Relaxed structures from a DFT study of Mo(HN(CH3)2)(NH2) adsorbed on Mo/N-terminated β-Mo2N(001)

They can include metastable forms and reference structures, such as a clean host or a free molecule. Learned potentials proposed many of the starting structures, and made any amorphous part.

A slab (C2H9Mo73N38), relaxed in rev-vdW-DF2 with the first 72 atoms held:
122
Lattice="12.0037 0 0 -3.0009 9.0027 0 0 0 27.5" pbc="T T F"
Mo 1.511 1.5 6
Mo 7.512 1.5 6
Mo -1.49 4.501 6
Mo 4.511 4.501 6
Mo 1.51 7.502 6
Mo 7.512 7.502 6
N 0.01 0 6.094
N 6.012 0 6.094
N 3.011 3.001 6.094
N 9.013 3.001 6.094
N 0.01 6.002 6.094
N 6.012 6.002 6.094
Mo 4.511 1.5 6.189
Mo 10.513 1.5 6.189
Mo 1.511 4.501 6.189
Mo 7.512 4.501 6.189
Mo -1.49 7.502 6.189
Mo 4.511 7.502 6.189
Mo 3.011 0 7.997
Mo 9.013 0 7.997
Mo 0.01 3.001 7.997
Mo 6.012 3.001 7.997
Mo 3.011 6.002 7.997
Mo 9.013 6.002 7.997
N 1.511 1.5 8.091
N 7.512 1.5 8.091
N -1.49 4.501 8.091
N 4.511 4.501 8.091
N 1.51 7.502 8.091
N 7.512 7.502 8.091
Mo 0.01 0 8.185
Mo 6.012 0 8.185
Mo 3.011 3.001 8.185
Mo 9.013 3.001 8.185
Mo 0.01 6.002 8.185
Mo 6.012 6.002 8.185
Mo 4.511 1.5 9.993
Mo 10.513 1.5 9.993
Mo 1.511 4.501 9.993
Mo 7.512 4.501 9.993
Mo -1.49 7.502 9.993
Mo 4.511 7.502 9.993
N 3.011 0 10.088
N 9.013 0 10.088
N 0.01 3.001 10.088
N 6.012 3.001 10.088
N 3.011 6.002 10.088
N 9.013 6.002 10.088
Mo 1.511 1.5 10.182
Mo 7.512 1.5 10.182
Mo -1.49 4.501 10.182
Mo 4.511 4.501 10.182
Mo 1.51 7.502 10.182
Mo 7.512 7.502 10.182
Mo 0.01 0 11.99
Mo 6.012 0 11.99
Mo 3.011 3.001 11.99
Mo 9.013 3.001 11.99
Mo 0.01 6.002 11.99
Mo 6.012 6.002 11.99
N 4.511 1.5 12.084
N 10.513 1.5 12.084
N 1.511 4.501 12.084
N 7.512 4.501 12.084
N -1.49 7.502 12.084
N 4.511 7.502 12.084
Mo 3.011 0 12.178
Mo 9.013 0 12.178
Mo 0.01 3.001 12.178
Mo 6.012 3.001 12.178
Mo 3.011 6.002 12.178
Mo 9.013 6.002 12.178
N 0.024 5.972 14.05
N -2.97 8.994 14.029
N 6.005 -0.001 14.055
Mo 7.485 1.537 14.131
N 3.014 2.997 14.054
N 9.001 3.004 14.067
N 6.003 6.021 14.054
Mo 1.502 1.487 14.152
Mo 10.54 1.497 14.225
Mo 4.499 4.511 14.155
Mo 10.503 4.49 14.156
Mo 4.453 7.446 14.237
Mo -1.479 7.474 14.25
Mo 1.515 7.491 14.154
Mo 7.526 7.523 14.172
Mo 4.517 1.502 14.26
Mo 1.546 4.521 14.262
Mo 7.506 4.51 14.252
Mo 9.015 0.078 16.048
Mo 6.01 3.015 15.999
Mo -0.004 6.043 16.042
Mo 3.014 6.006 15.993
Mo 8.998 5.976 16
Mo 0.029 9.001 15.991
Mo 11.982 0.056 16.142
Mo 9.067 2.909 16.082
Mo -0.028 2.982 16.053
Mo 3.054 3.005 16.05
Mo 6.008 5.966 16.052
Mo 2.999 8.989 16.053
N 1.592 1.493 16.289
N 7.441 1.519 16.287
N -1.502 4.529 16.291
N 4.5 4.515 16.345
N 7.503 7.437 16.315
N 1.517 7.487 16.338
Mo 10.604 1.035 17.819
N -0.375 2.813 18.199
H -0.802 3.679 18.542
H 7.14 7.592 18.572
H 0.49 2.634 18.727
N 7.233 8.362 19.259
H 5.135 8.532 19.354
H 9.291 7.94 19.472
C 5.982 8.435 20.046
C 8.409 8.077 20.113
H 9.015 0.313 20.701
H 8.246 7.167 20.717
H 5.855 7.53 20.667
H 8.582 8.925 20.791

A slab (C2H9Mo73N38), relaxed in rev-vdW-DF2 with the first 72 atoms held:
122
Lattice="12.0037 0 0 -3.0009 9.0027 0 0 0 27.5" pbc="T T F"
Mo 1.511 1.5 6
Mo 7.512 1.5 6
Mo -1.49 4.501 6
Mo 4.511 4.501 6
Mo 1.51 7.502 6
Mo 7.512 7.502 6
N 0.01 0 6.094
N 6.012 0 6.094
N 3.011 3.001 6.094
N 9.013 3.001 6.094
N 0.01 6.002 6.094
N 6.012 6.002 6.094
Mo 4.511 1.5 6.189
Mo 10.513 1.5 6.189
Mo 1.511 4.501 6.189
Mo 7.512 4.501 6.189
Mo -1.49 7.502 6.189
Mo 4.511 7.502 6.189
Mo 3.011 0 7.997
Mo 9.013 0 7.997
Mo 0.01 3.001 7.997
Mo 6.012 3.001 7.997
Mo 3.011 6.002 7.997
Mo 9.013 6.002 7.997
N 1.511 1.5 8.091
N 7.512 1.5 8.091
N -1.49 4.501 8.091
N 4.511 4.501 8.091
N 1.51 7.502 8.091
N 7.512 7.502 8.091
Mo 0.01 0 8.185
Mo 6.012 0 8.185
Mo 3.011 3.001 8.185
Mo 9.013 3.001 8.185
Mo 0.01 6.002 8.185
Mo 6.012 6.002 8.185
Mo 4.511 1.5 9.993
Mo 10.513 1.5 9.993
Mo 1.511 4.501 9.993
Mo 7.512 4.501 9.993
Mo -1.49 7.502 9.993
Mo 4.511 7.502 9.993
N 3.011 0 10.088
N 9.013 0 10.088
N 0.01 3.001 10.088
N 6.012 3.001 10.088
N 3.011 6.002 10.088
N 9.013 6.002 10.088
Mo 1.511 1.5 10.182
Mo 7.512 1.5 10.182
Mo -1.49 4.501 10.182
Mo 4.511 4.501 10.182
Mo 1.51 7.502 10.182
Mo 7.512 7.502 10.182
Mo 0.01 0 11.99
Mo 6.012 0 11.99
Mo 3.011 3.001 11.99
Mo 9.013 3.001 11.99
Mo 0.01 6.002 11.99
Mo 6.012 6.002 11.99
N 4.511 1.5 12.084
N 10.513 1.5 12.084
N 1.511 4.501 12.084
N 7.512 4.501 12.084
N -1.49 7.502 12.084
N 4.511 7.502 12.084
Mo 3.011 0 12.178
Mo 9.013 0 12.178
Mo 0.01 3.001 12.178
Mo 6.012 3.001 12.178
Mo 3.011 6.002 12.178
Mo 9.013 6.002 12.178
N 2.995 3.007 14.045
N -0.01 6.017 14.047
N 3.006 9.001 14.016
N 0.007 0.007 14.052
Mo 1.479 1.536 14.1
N 9.003 2.998 14.068
N 6.015 5.996 14.064
Mo 1.547 7.478 14.068
Mo 4.57 1.539 14.233
Mo 7.478 1.496 14.184
Mo 1.51 4.514 14.25
Mo 4.515 4.477 14.159
Mo 10.492 4.521 14.163
Mo -1.566 7.441 14.232
Mo 7.522 7.502 14.167
Mo 10.52 1.516 14.267
Mo 7.535 4.521 14.264
Mo 4.499 7.497 14.264
Mo 9.026 0.005 15.986
Mo -0.008 3.017 15.992
Mo -0.002 5.953 16.047
Mo 2.994 5.979 15.974
Mo 9.011 6.026 16.001
Mo 6.004 0.062 16.121
Mo 5.949 2.943 16.056
Mo 3.145 3 16.091
Mo 9.043 3.004 16.066
Mo 5.998 6.026 16.055
Mo 8.971 8.988 16.058
Mo 3.072 0.057 16.177
N 1.436 1.548 16.219
N 1.526 7.44 16.198
N 7.56 1.513 16.326
N 4.545 4.548 16.337
N 10.479 4.526 16.352
N 7.5 7.495 16.357
Mo 3.905 1.213 17.939
N 5.719 0.216 18.259
H 1.379 1.709 18.446
H 6.486 0.704 18.735
H 2.583 8.3 18.701
N 2.098 1.643 19.189
H 2.203 3.745 19.267
H -1.319 8.585 19.404
C 1.771 0.474 20.04
C 2.085 2.904 19.962
H 1.137 3.012 20.519
H 0.823 0.636 20.581
H 2.921 2.906 20.675
H 2.574 0.319 20.775

A slab (C2H9Mo73N38), relaxed in rev-vdW-DF2 with the first 72 atoms held:
122
Lattice="12.0037 0 0 -3.0009 9.0027 0 0 0 27.5" pbc="T T F"
Mo 1.511 1.5 6
Mo 7.512 1.5 6
Mo -1.49 4.501 6
Mo 4.511 4.501 6
Mo 1.51 7.502 6
Mo 7.512 7.502 6
N 0.01 0 6.094
N 6.012 0 6.094
N 3.011 3.001 6.094
N 9.013 3.001 6.094
N 0.01 6.002 6.094
N 6.012 6.002 6.094
Mo 4.511 1.5 6.189
Mo 10.513 1.5 6.189
Mo 1.511 4.501 6.189
Mo 7.512 4.501 6.189
Mo -1.49 7.502 6.189
Mo 4.511 7.502 6.189
Mo 3.011 0 7.997
Mo 9.013 0 7.997
Mo 0.01 3.001 7.997
Mo 6.012 3.001 7.997
Mo 3.011 6.002 7.997
Mo 9.013 6.002 7.997
N 1.511 1.5 8.091
N 7.512 1.5 8.091
N -1.49 4.501 8.091
N 4.511 4.501 8.091
N 1.51 7.502 8.091
N 7.512 7.502 8.091
Mo 0.01 0 8.185
Mo 6.012 0 8.185
Mo 3.011 3.001 8.185
Mo 9.013 3.001 8.185
Mo 0.01 6.002 8.185
Mo 6.012 6.002 8.185
Mo 4.511 1.5 9.993
Mo 10.513 1.5 9.993
Mo 1.511 4.501 9.993
Mo 7.512 4.501 9.993
Mo -1.49 7.502 9.993
Mo 4.511 7.502 9.993
N 3.011 0 10.088
N 9.013 0 10.088
N 0.01 3.001 10.088
N 6.012 3.001 10.088
N 3.011 6.002 10.088
N 9.013 6.002 10.088
Mo 1.511 1.5 10.182
Mo 7.512 1.5 10.182
Mo -1.49 4.501 10.182
Mo 4.511 4.501 10.182
Mo 1.51 7.502 10.182
Mo 7.512 7.502 10.182
Mo 0.01 0 11.99
Mo 6.012 0 11.99
Mo 3.011 3.001 11.99
Mo 9.013 3.001 11.99
Mo 0.01 6.002 11.99
Mo 6.012 6.002 11.99
N 4.511 1.5 12.084
N 10.513 1.5 12.084
N 1.511 4.501 12.084
N 7.512 4.501 12.084
N -1.49 7.502 12.084
N 4.511 7.502 12.084
Mo 3.011 0 12.178
Mo 9.013 0 12.178
Mo 0.01 3.001 12.178
Mo 6.012 3.001 12.178
Mo 3.011 6.002 12.178
Mo 9.013 6.002 12.178
N 0.028 -0.001 14.037
N 6.008 0.001 14.052
Mo 7.474 1.551 14.116
N 3.015 2.997 14.055
N 9.009 3.002 14.063
N 0.029 5.972 14.051
N 6.005 6.017 14.056
Mo 1.509 1.492 14.152
Mo 4.499 4.512 14.16
Mo 7.5 4.509 14.248
Mo 10.5 4.489 14.158
Mo 4.452 7.443 14.233
Mo -1.476 7.461 14.236
Mo 1.519 7.492 14.155
Mo 7.526 7.523 14.169
Mo 4.521 1.504 14.255
Mo 10.54 1.499 14.261
Mo 1.549 4.522 14.262
Mo 3.034 -0.001 15.991
Mo 8.948 0.024 16.043
Mo 6.01 3.01 15.999
Mo -0.006 6.04 16.042
Mo 3.01 6.003 15.995
Mo 9 5.996 16.003
Mo 0.053 0.012 16.114
Mo 9.059 2.935 16.077
Mo -0.005 2.999 16.074
Mo 3.065 3.005 16.052
Mo 6.025 5.98 16.051
Mo 2.992 8.989 16.051
N 1.609 1.502 16.292
N 7.439 1.519 16.274
N -1.506 4.533 16.294
N 4.512 4.527 16.343
N 1.514 7.486 16.338
N 7.51 7.455 16.316
Mo 10.567 1.109 17.629
N -0.345 2.834 18.22
H -0.747 3.704 18.581
H 0.511 2.623 18.747
H 7.154 8.105 19.247
N 10.402 0.038 19.601
H 8.361 0.533 19.79
H -2.571 8.499 19.754
C 9.269 0.541 20.407
C 8.647 8.931 20.387
H -0.044 0.933 20.705
H 9.48 1.573 20.716
H 8.5 8.304 21.284
H 6.113 8.924 21.309

A slab (C2H9Mo73N38), relaxed in rev-vdW-DF2 with the first 72 atoms held:
122
Lattice="12.0037 0 0 -3.0009 9.0027 0 0 0 27.5" pbc="T T F"
Mo 1.511 1.5 6
Mo 7.512 1.5 6
Mo -1.49 4.501 6
Mo 4.511 4.501 6
Mo 1.51 7.502 6
Mo 7.512 7.502 6
N 0.01 0 6.094
N 6.012 0 6.094
N 3.011 3.001 6.094
N 9.013 3.001 6.094
N 0.01 6.002 6.094
N 6.012 6.002 6.094
Mo 4.511 1.5 6.189
Mo 10.513 1.5 6.189
Mo 1.511 4.501 6.189
Mo 7.512 4.501 6.189
Mo -1.49 7.502 6.189
Mo 4.511 7.502 6.189
Mo 3.011 0 7.997
Mo 9.013 0 7.997
Mo 0.01 3.001 7.997
Mo 6.012 3.001 7.997
Mo 3.011 6.002 7.997
Mo 9.013 6.002 7.997
N 1.511 1.5 8.091
N 7.512 1.5 8.091
N -1.49 4.501 8.091
N 4.511 4.501 8.091
N 1.51 7.502 8.091
N 7.512 7.502 8.091
Mo 0.01 0 8.185
Mo 6.012 0 8.185
Mo 3.011 3.001 8.185
Mo 9.013 3.001 8.185
Mo 0.01 6.002 8.185
Mo 6.012 6.002 8.185
Mo 4.511 1.5 9.993
Mo 10.513 1.5 9.993
Mo 1.511 4.501 9.993
Mo 7.512 4.501 9.993
Mo -1.49 7.502 9.993
Mo 4.511 7.502 9.993
N 3.011 0 10.088
N 9.013 0 10.088
N 0.01 3.001 10.088
N 6.012 3.001 10.088
N 3.011 6.002 10.088
N 9.013 6.002 10.088
Mo 1.511 1.5 10.182
Mo 7.512 1.5 10.182
Mo -1.49 4.501 10.182
Mo 4.511 4.501 10.182
Mo 1.51 7.502 10.182
Mo 7.512 7.502 10.182
Mo 0.01 0 11.99
Mo 6.012 0 11.99
Mo 3.011 3.001 11.99
Mo 9.013 3.001 11.99
Mo 0.01 6.002 11.99
Mo 6.012 6.002 11.99
N 4.511 1.5 12.084
N 10.513 1.5 12.084
N 1.511 4.501 12.084
N 7.512 4.501 12.084
N -1.49 7.502 12.084
N 4.511 7.502 12.084
Mo 3.011 0 12.178
Mo 9.013 0 12.178
Mo 0.01 3.001 12.178
Mo 6.012 3.001 12.178
Mo 3.011 6.002 12.178
Mo 9.013 6.002 12.178
N 0.001 0.002 14.045
N 3.002 3.011 14.021
N 6.009 0.008 14.077
Mo 1.468 1.58 14.077
N 9.015 2.998 14.057
N 0 6.014 14.058
N 6.028 5.967 14.063
Mo 7.481 1.532 14.161
Mo 10.547 1.53 14.239
Mo -1.504 4.527 14.157
Mo 4.486 4.468 14.176
Mo -1.581 7.416 14.208
Mo 4.516 7.42 14.223
Mo 1.525 7.529 14.178
Mo 7.513 7.49 14.157
Mo 4.522 1.524 14.299
Mo 1.501 4.51 14.26
Mo 7.534 4.5 14.265
Mo -0.007 3.023 15.981
Mo 3.007 6.038 16.013
Mo 9.012 6.01 16
Mo -0.171 8.959 15.985
Mo 6.046 9.002 15.973
Mo 8.962 8.978 16.041
Mo 3.126 2.949 16.147
Mo 6.027 2.958 16.064
Mo 9.083 3.005 16.053
Mo 0.067 6.008 16.054
Mo 6.032 6.004 16.063
Mo 3.322 8.962 16.101
N 1.408 1.549 16.213
N 7.638 1.564 16.342
N 4.524 4.536 16.307
N -1.475 4.565 16.336
N 7.502 7.489 16.342
N 1.549 7.588 16.314
Mo 4.354 0.887 17.445
N 3.402 2.614 18.275
H 3.908 3.369 18.747
H 2.534 2.437 18.793
H 1.426 7.801 19.001
H -0.832 8.38 19.373
N 1.246 8.74 19.387
H 6.306 0.018 19.762
C -0.057 8.702 20.081
C 5.353 0.086 20.303
H 2.7 0.707 20.444
H 5.216 1.12 20.649
H -0.027 8.014 20.945
H 2.374 8.416 21.179

A slab (C2H9Mo73N38), relaxed in rev-vdW-DF2 with the first 72 atoms held:
122
Lattice="12.0037 0 0 -3.0009 9.0027 0 0 0 27.5" pbc="T T F"
Mo 1.511 1.5 6
Mo 7.512 1.5 6
Mo -1.49 4.501 6
Mo 4.511 4.501 6
Mo 1.51 7.502 6
Mo 7.512 7.502 6
N 0.01 0 6.094
N 6.012 0 6.094
N 3.011 3.001 6.094
N 9.013 3.001 6.094
N 0.01 6.002 6.094
N 6.012 6.002 6.094
Mo 4.511 1.5 6.189
Mo 10.513 1.5 6.189
Mo 1.511 4.501 6.189
Mo 7.512 4.501 6.189
Mo -1.49 7.502 6.189
Mo 4.511 7.502 6.189
Mo 3.011 0 7.997
Mo 9.013 0 7.997
Mo 0.01 3.001 7.997
Mo 6.012 3.001 7.997
Mo 3.011 6.002 7.997
Mo 9.013 6.002 7.997
N 1.511 1.5 8.091
N 7.512 1.5 8.091
N -1.49 4.501 8.091
N 4.511 4.501 8.091
N 1.51 7.502 8.091
N 7.512 7.502 8.091
Mo 0.01 0 8.185
Mo 6.012 0 8.185
Mo 3.011 3.001 8.185
Mo 9.013 3.001 8.185
Mo 0.01 6.002 8.185
Mo 6.012 6.002 8.185
Mo 4.511 1.5 9.993
Mo 10.513 1.5 9.993
Mo 1.511 4.501 9.993
Mo 7.512 4.501 9.993
Mo -1.49 7.502 9.993
Mo 4.511 7.502 9.993
N 3.011 0 10.088
N 9.013 0 10.088
N 0.01 3.001 10.088
N 6.012 3.001 10.088
N 3.011 6.002 10.088
N 9.013 6.002 10.088
Mo 1.511 1.5 10.182
Mo 7.512 1.5 10.182
Mo -1.49 4.501 10.182
Mo 4.511 4.501 10.182
Mo 1.51 7.502 10.182
Mo 7.512 7.502 10.182
Mo 0.01 0 11.99
Mo 6.012 0 11.99
Mo 3.011 3.001 11.99
Mo 9.013 3.001 11.99
Mo 0.01 6.002 11.99
Mo 6.012 6.002 11.99
N 4.511 1.5 12.084
N 10.513 1.5 12.084
N 1.511 4.501 12.084
N 7.512 4.501 12.084
N -1.49 7.502 12.084
N 4.511 7.502 12.084
Mo 3.011 0 12.178
Mo 9.013 0 12.178
Mo 0.01 3.001 12.178
Mo 6.012 3.001 12.178
Mo 3.011 6.002 12.178
Mo 9.013 6.002 12.178
N -0.004 0.03 14.05
N -0.01 6.011 14.029
N 3.023 2.998 14.067
N 9.01 3.005 14.054
Mo 4.539 4.465 14.131
N 6.019 6.002 14.055
N 3.02 8.984 14.054
Mo 1.521 1.512 14.156
Mo 7.525 1.492 14.155
Mo -1.481 4.516 14.152
Mo 1.484 4.505 14.225
Mo -1.501 7.53 14.25
Mo 1.497 7.482 14.171
Mo 7.508 7.513 14.154
Mo 4.57 7.559 14.237
Mo 4.518 1.492 14.251
Mo 10.478 1.481 14.262
Mo 7.507 4.5 14.26
Mo 3.025 0.026 16
Mo 6.013 2.987 15.999
Mo 3.009 5.924 16.046
Mo 8.995 6.004 15.992
Mo -2.977 8.962 16.042
Mo 6.009 8.998 15.993
Mo 6.016 0.037 16.051
Mo 0.048 3.021 16.053
Mo 8.969 2.997 16.05
Mo 2.956 3.094 16.082
Mo 0.044 5.946 16.144
Mo 6.024 6.016 16.053
N 1.522 1.473 16.291
N 7.524 1.487 16.345
N 4.582 4.483 16.287
N 10.432 4.509 16.289
N 7.506 7.518 16.338
N 1.52 7.569 16.314
Mo 1.421 4.969 17.822
N 0.395 3.191 18.198
H 0.822 2.325 18.543
H 1.921 7.411 18.555
H -0.471 3.371 18.726
H 3.911 6.443 19.333
N 1.817 6.652 19.251
H -0.232 7.113 19.471
C 3.071 6.564 20.03
C 0.652 6.968 20.108
H 3.22 7.474 20.639
H 3.028 5.692 20.697
H 0.835 7.881 20.7
H 0.467 6.131 20.797
